Relaxed structures: Ni2In3 with Zn on 1 of 8 Ni sites

The cell and atoms relaxed within their starting symmetry. The learned potential PET-MAD chose the sites of any additives.

The crystal (In12Ni7Zn), relaxed in r2SCAN:
20
Lattice="6.9043 -0.0233 0.0196 2.6674 6.3673 0.0191 2.827 1.8731 8.1872" pbc="T T T"
In 6.8 0.024 0.045
Ni 4.872 1.844 0.274
In 2.571 3.275 0.788
In 2.9 0.427 1.394
Ni 7.466 1.873 1.792
In 5.495 3.576 2.164
Ni 3.538 5.376 2.277
In 8.169 6.876 2.823
In 8.346 3.983 3.412
Ni 6.081 5.57 3.81
In 4.087 7.287 4.115
Ni 6.349 2.583 4.421
In 4.046 4.257 4.792
In 4.222 1.348 5.339
Ni 8.924 2.856 5.854
In 6.844 4.508 6.106
Ni 4.972 6.341 6.492
In 9.579 7.873 6.87
In 9.833 4.871 7.463
Zn 7.479 6.486 7.932
